Relaxed structures from a DFT study of Hf-Al divacancy in HfAl (Cmcm)

They can include metastable forms and reference structures, such as a clean host or a free molecule. Learned potentials proposed many of the starting structures, and made any amorphous part.

A periodic cell (47 Al and 47 Hf atoms), relaxed in r2SCAN:
94
Lattice="-9.7495 0 8.5434 -9.7495 0 -8.5434 0 -10.8201 -8.5434" pbc="T T T"
Al -8.176 -10.057 -13.878
Al -11.384 -10.043 -13.882
Al -6.515 -8.885 -11.901
Al -9.819 -6.178 -11.753
Hf -9.709 -9.056 -11.702
Hf -13.024 -9.043 -11.745
Hf -8.119 -7.164 -9.665
Hf -4.894 -7.17 -9.701
Al -14.637 -10.065 -9.594
Al -11.431 -10.06 -9.607
Al -7.942 -10.042 -9.646
Al -5.012 -10.049 -9.649
Hf -14.634 -7.189 -9.597
Hf -11.381 -7.186 -9.588
Al -9.743 -4.648 -9.626
Hf -9.757 -1.755 -9.625
Hf -9.71 -9.048 -7.565
Hf -3.279 -9.052 -7.513
Al -13.013 -6.16 -7.475
Al -9.728 -6.17 -7.488
Al -6.483 -6.188 -7.514
Al -3.305 -6.172 -7.498
Hf -11.373 -3.633 -7.49
Hf -8.113 -3.646 -7.478
Al -11.396 -0.757 -7.485
Al -8.103 -0.756 -7.476
Hf -13.011 -9.052 -7.432
Hf -6.496 -9.056 -7.403
Hf -16.223 -9.04 -7.419
Al -16.256 -6.171 -7.448
Hf -11.391 -7.207 -5.369
Hf -1.653 -7.171 -5.375
Al -6.488 -4.678 -5.352
Al -3.277 -4.642 -5.35
Hf -6.507 -1.832 -5.405
Al -11.29 -10.053 -5.349
Al -8.172 -10.058 -5.333
Al -4.844 -10.075 -5.335
Hf -17.855 -7.176 -5.294
Hf -8.109 -7.173 -5.338
Hf -4.879 -7.191 -5.333
Hf -14.625 -7.12 -5.309
Al -16.256 -4.699 -5.288
Al -12.989 -4.653 -5.335
Al -9.758 -4.648 -5.35
Hf -12.982 -1.779 -5.325
Hf -9.742 -1.747 -5.323
Hf -13.052 -9.058 -3.262
Al -4.972 -0.685 -3.275
Hf -6.49 -9.063 -3.227
Hf -9.736 -9.043 -3.155
Al -12.935 -6.179 -3.212
Al -9.757 -6.165 -3.206
Al -6.488 -6.179 -3.202
Al -3.261 -6.159 -3.2
Hf -14.617 -3.662 -3.211
Hf -8.114 -3.655 -3.215
Hf -17.879 -3.649 -3.203
Hf -11.356 -3.619 -3.197
Hf -4.891 -3.614 -3.221
Hf -1.647 -3.62 -3.215
Al -14.624 -0.768 -3.2
Al -8.025 -0.767 -3.213
Al -11.393 -0.741 -3.198
Al -11.393 -10.051 -1.087
Al -8.069 -10.056 -1.05
Hf -8.115 -7.177 -1.07
Al -16.249 -4.714 -1.123
Al -13.012 -4.658 -1.081
Al -6.492 -4.675 -1.068
Al -9.74 -4.631 -1.064
Al -3.272 -4.63 -1.071
Hf -16.238 -1.8 -1.074
Hf -13.007 -1.776 -1.066
Hf -9.714 -1.715 -1.094
Hf -3.296 -1.722 -1.102
Hf -11.375 -7.183 -1.041
Hf -6.487 -1.835 -0.998
Hf -9.749 -9.043 1.052
Al -9.723 -6.169 1.077
Hf -11.377 -3.653 1.073
Hf -14.642 -3.619 1.057
Hf -8.112 -3.635 1.072
Hf -4.887 -3.649 1.083
Al -11.369 -0.766 1.069
Al -4.861 -0.756 1.081
Al -14.626 -0.699 1.113
Al -8.128 -0.75 1.076
Al -9.733 -4.664 3.211
Hf -9.746 -1.795 3.222
Hf -6.503 -1.773 3.205
Hf -13.005 -1.739 3.207
Al -8.114 -0.759 5.347
Al -11.384 -0.741 5.325

A periodic cell (47 Al and 47 Hf atoms), relaxed in r2SCAN:
94
Lattice="-9.7495 0 8.5434 -9.7495 0 -8.5434 0 -10.8201 -8.5434" pbc="T T T"
Al -8.121 -10.088 -13.887
Al -11.376 -10.04 -13.879
Hf -13.025 -9.065 -11.748
Hf -6.52 -9.064 -11.748
Hf -9.712 -9.046 -11.748
Al -9.852 -6.2 -11.748
Hf -4.899 -7.123 -9.697
Al -9.563 -4.608 -9.71
Al -14.644 -10.072 -9.609
Al -8.121 -10.088 -9.608
Al -11.376 -10.04 -9.617
Al -4.876 -10.042 -9.614
Hf -14.628 -7.196 -9.622
Hf -8.125 -7.237 -9.604
Hf -11.384 -7.143 -9.566
Hf -9.783 -1.738 -9.571
Hf -16.253 -9.05 -7.467
Hf -9.743 -9.061 -7.471
Hf -13.004 -9.034 -7.477
Hf -6.503 -9.05 -7.485
Hf -3.254 -9.034 -7.475
Al -13.049 -6.163 -7.451
Al -6.487 -6.155 -7.519
Al -3.3 -6.163 -7.501
Al -9.712 -6.149 -7.503
Hf -11.346 -3.66 -7.543
Al -11.417 -0.762 -7.462
Al -8.116 -0.767 -7.482
Al -16.236 -6.155 -7.434
Hf -8.101 -3.647 -7.448
Hf -11.353 -7.194 -5.378
Hf -8.116 -7.164 -5.355
Hf -1.634 -7.143 -5.386
Al -9.763 -4.652 -5.352
Al -6.461 -4.655 -5.35
Al -3.324 -4.649 -5.355
Hf -9.752 -1.768 -5.358
Al -11.38 -10.061 -5.337
Al -8.109 -10.073 -5.333
Al -4.894 -10.072 -5.344
Al -14.625 -10.042 -5.339
Hf -17.874 -7.237 -5.349
Hf -4.879 -7.196 -5.33
Hf -14.648 -7.123 -5.256
Al -12.928 -4.639 -5.335
Hf -13.002 -1.758 -5.304
Hf -6.494 -1.766 -5.348
Al -16.412 -4.7 -5.171
Hf -9.735 -9.053 -3.204
Hf -13.016 -9.026 -3.204
Hf -6.499 -9.039 -3.204
Al -12.899 -6.154 -3.205
Al -9.753 -6.173 -3.204
Al -6.503 -6.165 -3.204
Al -3.238 -6.172 -3.205
Hf -14.555 -3.654 -3.204
Hf -8.118 -3.667 -3.204
Hf -11.336 -3.603 -3.204
Hf -4.878 -3.625 -3.204
Hf -1.671 -3.639 -3.205
Al -14.679 -0.773 -3.205
Al -8.128 -0.783 -3.205
Al -11.336 -0.732 -3.204
Al -4.89 -0.743 -3.204
Al -16.413 -4.699 -1.238
Al -11.379 -10.061 -1.072
Al -8.11 -10.073 -1.076
Hf -8.116 -7.164 -1.055
Al -9.763 -4.652 -1.057
Al -6.461 -4.655 -1.059
Al -12.928 -4.639 -1.074
Al -3.323 -4.649 -1.055
Hf -13.002 -1.758 -1.105
Hf -9.752 -1.768 -1.051
Hf -6.494 -1.767 -1.061
Hf -3.24 -1.77 -1.089
Hf -11.353 -7.194 -1.031
Hf -16.233 -1.8 -1.043
Hf -14.66 -3.649 0.981
Hf -8.1 -3.647 1.038
Hf -9.744 -9.06 1.062
Al -9.712 -6.149 1.094
Hf -11.346 -3.66 1.134
Al -14.594 -0.76 1.075
Al -11.418 -0.762 1.053
Al -8.115 -0.767 1.073
Al -4.845 -0.76 1.06
Hf -4.91 -3.649 1.153
Hf -12.989 -1.77 3.224
Hf -6.484 -1.801 3.178
Hf -9.784 -1.738 3.162
Al -9.562 -4.608 3.302
Al -11.347 -0.762 5.339
Al -8.125 -0.818 5.339

A periodic cell (47 Al and 47 Hf atoms), relaxed in r2SCAN:
94
Lattice="-9.7495 0 8.5434 -9.7495 0 -8.5434 0 -10.8201 -8.5434" pbc="T T T"
Al -11.393 -10.072 -13.886
Al -8.101 -10.046 -13.886
Hf -9.722 -9.028 -11.768
Hf -6.499 -9.063 -11.741
Hf -13.007 -9.045 -11.748
Al -9.83 -6.179 -11.741
Hf -14.624 -7.164 -9.697
Hf -4.874 -7.152 -9.732
Al -11.363 -10.053 -9.617
Al -8.146 -10.057 -9.601
Al -14.624 -10.043 -9.6
Al -4.874 -10.043 -9.622
Hf -8.112 -7.163 -9.638
Al -9.762 -4.652 -9.612
Hf -9.755 -1.775 -9.614
Hf -11.415 -7.173 -9.536
Hf -16.242 -9.042 -7.462
Hf -13.006 -9.042 -7.462
Hf -9.759 -9.045 -7.457
Hf -6.497 -9.041 -7.498
Hf -3.252 -9.04 -7.498
Al -9.733 -6.169 -7.469
Al -6.452 -6.171 -7.51
Al -3.296 -6.17 -7.51
Hf -8.114 -3.647 -7.483
Al -11.381 -0.781 -7.471
Al -8.122 -0.756 -7.48
Al -16.081 -6.179 -7.425
Al -13.166 -6.179 -7.425
Hf -11.419 -3.697 -7.436
Hf -8.111 -7.195 -5.388
Hf -1.637 -7.195 -5.388
Al -6.501 -4.653 -5.351
Al -3.248 -4.653 -5.351
Al -14.624 -10.114 -5.344
Al -8.105 -10.072 -5.343
Al -11.397 -10.046 -5.343
Al -4.874 -10.041 -5.348
Hf -4.874 -7.155 -5.313
Hf -17.841 -7.139 -5.312
Hf -11.406 -7.138 -5.312
Al -16.138 -4.711 -5.271
Al -13.11 -4.711 -5.272
Al -9.726 -4.657 -5.33
Hf -13.01 -1.783 -5.32
Hf -9.749 -1.769 -5.339
Hf -6.497 -1.775 -5.346
Al -14.624 -7.381 -5.184
Hf -12.999 -9.062 -3.197
Hf -9.776 -9.028 -3.224
Hf -6.49 -9.045 -3.204
Al -9.668 -6.179 -3.197
Al -6.555 -6.162 -3.211
Al -3.193 -6.162 -3.211
Hf -17.874 -3.673 -3.217
Hf -11.373 -3.674 -3.217
Hf -4.874 -3.666 -3.201
Hf -8.116 -3.608 -3.21
Hf -1.632 -3.608 -3.21
Al -11.364 -0.763 -3.204
Al -4.874 -0.765 -3.201
Al -14.624 -0.73 -3.199
Al -8.115 -0.741 -3.206
Hf -14.624 -3.572 -3.144
Al -11.352 -10.057 -1.058
Al -8.134 -10.053 -1.074
Hf -11.386 -7.163 -1.095
Al -16.253 -4.692 -1.118
Al -12.994 -4.692 -1.118
Al -9.736 -4.652 -1.069
Al -6.503 -4.651 -1.067
Al -3.245 -4.651 -1.067
Hf -16.249 -1.775 -1.083
Hf -12.999 -1.775 -1.083
Hf -9.743 -1.775 -1.071
Hf -6.497 -1.759 -1.07
Hf -3.252 -1.759 -1.07
Hf -8.083 -7.173 -0.992
Hf -4.874 -3.573 1.023
Hf -9.739 -9.045 1.086
Al -9.765 -6.17 1.074
Hf -8.079 -3.697 1.108
Hf -14.624 -3.642 1.056
Hf -11.384 -3.647 1.061
Al -14.624 -0.76 1.053
Al -11.376 -0.756 1.064
Al -8.117 -0.781 1.073
Al -4.874 -0.728 1.071
Al -9.772 -4.657 3.214
Hf -13.001 -1.775 3.197
Hf -9.749 -1.769 3.205
Hf -6.488 -1.783 3.224
Al -8.133 -0.763 5.34
Al -11.384 -0.741 5.338

A periodic cell (47 Al and 47 Hf atoms), relaxed in r2SCAN:
94
Lattice="-9.7495 0 8.5434 -9.7495 0 -8.5434 0 -10.8201 -8.5434" pbc="T T T"
Al -11.389 -10.069 -13.881
Al -8.036 -10.039 -13.886
Hf -9.694 -9.025 -11.784
Hf -13.001 -9.056 -11.741
Hf -6.509 -9.041 -11.68
Al -9.826 -6.169 -11.742
Hf -14.624 -7.177 -9.67
Hf -8.106 -7.162 -9.668
Al -14.633 -10.059 -9.621
Al -11.314 -10.06 -9.638
Al -8.155 -10.061 -9.594
Al -4.879 -10.062 -9.603
Hf -4.886 -7.187 -9.577
Al -9.751 -4.654 -9.617
Hf -9.751 -1.785 -9.62
Hf -11.396 -7.176 -9.545
Hf -16.263 -9.057 -7.529
Hf -12.973 -9.074 -7.543
Hf -3.245 -9.055 -7.49
Hf -6.502 -9.043 -7.484
Al -9.682 -6.169 -7.487
Al -6.525 -6.159 -7.484
Al -3.251 -6.164 -7.483
Hf -11.392 -3.686 -7.45
Hf -8.111 -3.627 -7.491
Al -11.365 -0.781 -7.469
Al -8.115 -0.749 -7.482
Hf -9.758 -9.051 -7.448
Al -16.099 -6.205 -7.403
Al -13.177 -6.21 -7.412
Hf -11.337 -7.166 -5.37
Hf -1.621 -7.191 -5.368
Hf -6.492 -1.773 -5.351
Al -8.098 -10.079 -5.344
Al -14.628 -9.987 -5.343
Al -11.426 -10.043 -5.345
Al -4.878 -10.041 -5.343
Hf -17.938 -7.156 -5.347
Hf -8.119 -7.192 -5.334
Hf -4.886 -7.154 -5.332
Al -16.179 -4.731 -5.276
Al -13.078 -4.658 -5.334
Al -9.719 -4.65 -5.344
Al -6.508 -4.647 -5.339
Al -3.25 -4.647 -5.343
Hf -13.005 -1.765 -5.33
Hf -9.727 -1.755 -5.341
Al -13.078 -6.22 -3.264
Hf -9.752 -9.054 -3.24
Hf -6.508 -9.047 -3.201
Al -9.725 -6.173 -3.202
Al -6.534 -6.161 -3.203
Al -3.209 -6.167 -3.207
Hf -17.87 -3.682 -3.216
Hf -11.383 -3.67 -3.227
Hf -4.874 -3.655 -3.196
Hf -14.623 -3.581 -3.173
Hf -8.125 -3.627 -3.199
Hf -1.639 -3.615 -3.203
Al -11.349 -0.767 -3.211
Al -14.633 -0.736 -3.206
Al -8.1 -0.743 -3.204
Al -4.886 -0.743 -3.214
Hf -12.981 -9.068 -3.147
Al -11.317 -10.064 -1.051
Al -8.163 -10.062 -1.085
Hf -11.388 -7.179 -1.088
Al -16.234 -4.709 -1.123
Al -13.025 -4.666 -1.095
Al -9.744 -4.652 -1.068
Al -6.503 -4.663 -1.054
Al -3.253 -4.662 -1.051
Hf -16.245 -1.775 -1.07
Hf -12.996 -1.755 -1.08
Hf -9.741 -1.783 -1.067
Hf -6.495 -1.759 -1.066
Hf -3.251 -1.753 -1.071
Hf -8.111 -7.169 -1.031
Hf -4.889 -3.592 1.042
Hf -9.728 -9.04 1.103
Al -9.786 -6.165 1.061
Hf -8.1 -3.681 1.091
Hf -14.633 -3.647 1.064
Hf -11.383 -3.633 1.059
Al -11.377 -0.757 1.063
Al -8.12 -0.779 1.076
Al -14.621 -0.744 1.068
Al -4.877 -0.742 1.075
Al -9.769 -4.649 3.207
Hf -13.007 -1.766 3.202
Hf -9.758 -1.764 3.206
Hf -6.486 -1.793 3.212
Al -8.122 -0.777 5.335
Al -11.383 -0.746 5.338

A periodic cell (47 Al and 47 Hf atoms), relaxed in r2SCAN:
94
Lattice="-9.7495 0 8.5434 -9.7495 0 -8.5434 0 -10.8201 -8.5434" pbc="T T T"
Al -11.444 -10.057 -13.871
Al -7.948 -10.011 -13.776
Hf -9.794 -9.062 -11.726
Hf -13.018 -9.044 -11.727
Al -9.797 -6.189 -11.727
Al -7.947 -10.011 -9.678
Al -5.058 -10.011 -9.678
Al -14.605 -10.069 -9.585
Al -11.444 -10.057 -9.582
Hf -14.632 -7.176 -9.592
Hf -11.378 -7.186 -9.569
Hf -8.15 -7.153 -9.589
Hf -4.855 -7.153 -9.589
Al -9.749 -4.659 -9.598
Hf -9.751 -1.788 -9.597
Hf -9.725 -9.053 -7.525
Hf -3.28 -9.053 -7.525
Hf -16.252 -9.046 -7.493
Al -13.005 -6.165 -7.456
Al -9.75 -6.165 -7.454
Al -6.503 -6.177 -7.476
Al -3.256 -6.165 -7.454
Hf -11.377 -3.64 -7.455
Hf -8.119 -3.647 -7.464
Al -11.377 -0.764 -7.455
Hf -13.03 -9.053 -7.385
Hf -6.503 -9.046 -7.417
Al -16.252 -6.177 -7.434
Al -8.129 -0.745 -7.441
Hf -6.503 -1.822 -5.363
Al -11.311 -10.057 -5.328
Al -8.15 -10.069 -5.325
Al -4.855 -10.069 -5.325
Hf -17.899 -7.153 -5.321
Hf -14.604 -7.153 -5.321
Hf -11.377 -7.186 -5.341
Hf -8.123 -7.177 -5.318
Hf -4.882 -7.176 -5.318
Hf -1.629 -7.186 -5.341
Al -16.252 -4.716 -5.27
Al -13.006 -4.659 -5.312
Al -6.503 -4.675 -5.324
Al -9.749 -4.635 -5.32
Al -3.256 -4.635 -5.32
Hf -13.004 -1.788 -5.313
Hf -9.736 -1.724 -5.3
Al -14.807 -10.011 -5.232
Hf -12.96 -9.062 -3.183
Hf -6.503 -9.071 -3.183
Hf -9.736 -9.044 -3.183
Al -12.958 -6.189 -3.183
Al -9.754 -6.164 -3.183
Al -6.503 -6.186 -3.183
Al -3.251 -6.164 -3.183
Hf -17.88 -3.67 -3.183
Hf -14.625 -3.67 -3.183
Hf -8.115 -3.656 -3.183
Hf -4.89 -3.656 -3.183
Hf -11.373 -3.629 -3.183
Hf -1.633 -3.629 -3.183
Al -14.636 -0.775 -3.183
Al -11.393 -0.75 -3.183
Al -8.056 -0.771 -3.183
Al -4.95 -0.772 -3.183
Al -16.252 -4.716 -1.097
Al -13.006 -4.659 -1.054
Hf -13.004 -1.788 -1.054
Hf -9.736 -1.724 -1.067
Hf -3.269 -1.724 -1.067
Al -11.311 -10.057 -1.039
Al -8.15 -10.069 -1.042
Hf -11.376 -7.186 -1.025
Hf -8.123 -7.177 -1.048
Al -6.503 -4.675 -1.042
Al -9.749 -4.635 -1.046
Al -3.256 -4.635 -1.046
Hf -16.252 -1.784 -1.04
Hf -6.503 -1.822 -1.003
Al -9.749 -6.165 1.087
Hf -14.636 -3.647 1.079
Hf -11.377 -3.64 1.088
Hf -8.119 -3.647 1.097
Hf -4.886 -3.648 1.097
Al -11.377 -0.764 1.088
Al -14.626 -0.745 1.102
Al -8.129 -0.745 1.074
Al -4.877 -0.745 1.074
Hf -9.725 -9.053 1.158
Al -9.749 -4.659 3.231
Hf -9.751 -1.788 3.231
Hf -6.503 -1.784 3.217
Hf -13.019 -1.724 3.244
Al -8.119 -0.775 5.36
Al -11.362 -0.75 5.36

A periodic cell (47 Al and 47 Hf atoms), relaxed in r2SCAN:
94
Lattice="-9.7495 0 8.5434 -9.7495 0 -8.5434 0 -10.8201 -8.5434" pbc="T T T"
Al -11.394 -10.066 -13.877
Al -8.095 -10.047 -13.884
Hf -9.712 -9.021 -11.764
Hf -6.499 -9.056 -11.734
Hf -13.012 -9.043 -11.73
Al -9.846 -6.163 -11.732
Hf -8.102 -7.17 -9.693
Al -14.638 -10.055 -9.604
Al -11.35 -10.057 -9.627
Al -8.146 -10.057 -9.6
Al -4.859 -10.055 -9.622
Hf -14.609 -7.179 -9.612
Hf -4.888 -7.179 -9.614
Al -9.748 -4.644 -9.614
Hf -9.749 -1.763 -9.614
Hf -11.395 -7.17 -9.533
Hf -12.998 -9.057 -7.492
Hf -16.227 -9.03 -7.46
Hf -9.785 -9.02 -7.462
Hf -6.485 -9.043 -7.496
Hf -3.248 -9.04 -7.483
Al -9.652 -6.162 -7.495
Al -6.524 -6.168 -7.49
Al -3.268 -6.162 -7.49
Hf -11.379 -3.674 -7.463
Hf -8.094 -3.619 -7.495
Al -11.382 -0.769 -7.477
Al -8.107 -0.741 -7.481
Al -16.268 -6.18 -7.44
Hf -1.626 -7.185 -5.38
Hf -11.375 -7.144 -5.429
Al -13.099 -4.721 -5.408
Al -9.714 -4.65 -5.36
Hf -9.744 -1.766 -5.354
Al -14.623 -10.107 -5.342
Al -8.104 -10.066 -5.349
Al -11.401 -10.046 -5.342
Al -4.873 -10.04 -5.342
Al -14.622 -7.361 -5.345
Hf -8.121 -7.185 -5.303
Hf -4.874 -7.156 -5.342
Hf -17.872 -7.144 -5.255
Al -16.147 -4.719 -5.277
Al -6.503 -4.651 -5.339
Al -3.244 -4.651 -5.344
Hf -13.007 -1.782 -5.343
Hf -6.493 -1.773 -5.343
Hf -13.018 -9.031 -3.222
Hf -9.744 -9.048 -3.223
Hf -6.5 -9.041 -3.201
Al -12.979 -6.181 -3.245
Al -9.775 -6.175 -3.22
Al -6.479 -6.162 -3.194
Al -3.224 -6.167 -3.193
Hf -17.867 -3.674 -3.221
Hf -11.399 -3.671 -3.246
Hf -4.861 -3.652 -3.201
Hf -14.603 -3.572 -3.172
Hf -8.125 -3.647 -3.203
Hf -1.653 -3.619 -3.188
Al -11.361 -0.764 -3.212
Al -8.119 -0.757 -3.204
Al -4.878 -0.762 -3.196
Al -14.629 -0.729 -3.209
Al -11.369 -10.053 -1.07
Al -8.127 -10.053 -1.069
Hf -11.378 -7.174 -1.056
Hf -8.119 -7.174 -1.085
Al -16.234 -4.713 -1.134
Al -13.021 -4.654 -1.085
Al -9.748 -4.653 -1.07
Al -6.476 -4.654 -1.055
Hf -16.242 -1.787 -1.08
Hf -12.997 -1.758 -1.085
Hf -9.748 -1.784 -1.07
Hf -6.5 -1.759 -1.054
Hf -3.255 -1.786 -1.061
Al -3.263 -4.713 -1.006
Hf -4.894 -3.571 1.032
Hf -9.753 -9.048 1.083
Al -9.722 -6.175 1.079
Hf -14.636 -3.652 1.061
Hf -8.098 -3.67 1.106
Hf -11.372 -3.647 1.063
Al -14.62 -0.762 1.056
Al -11.377 -0.757 1.064
Al -8.137 -0.765 1.072
Al -4.867 -0.729 1.069
Al -9.784 -4.65 3.22
Hf -13.004 -1.772 3.203
Hf -9.752 -1.766 3.215
Hf -6.49 -1.78 3.202
Al -8.116 -0.769 5.337
Al -11.39 -0.741 5.341
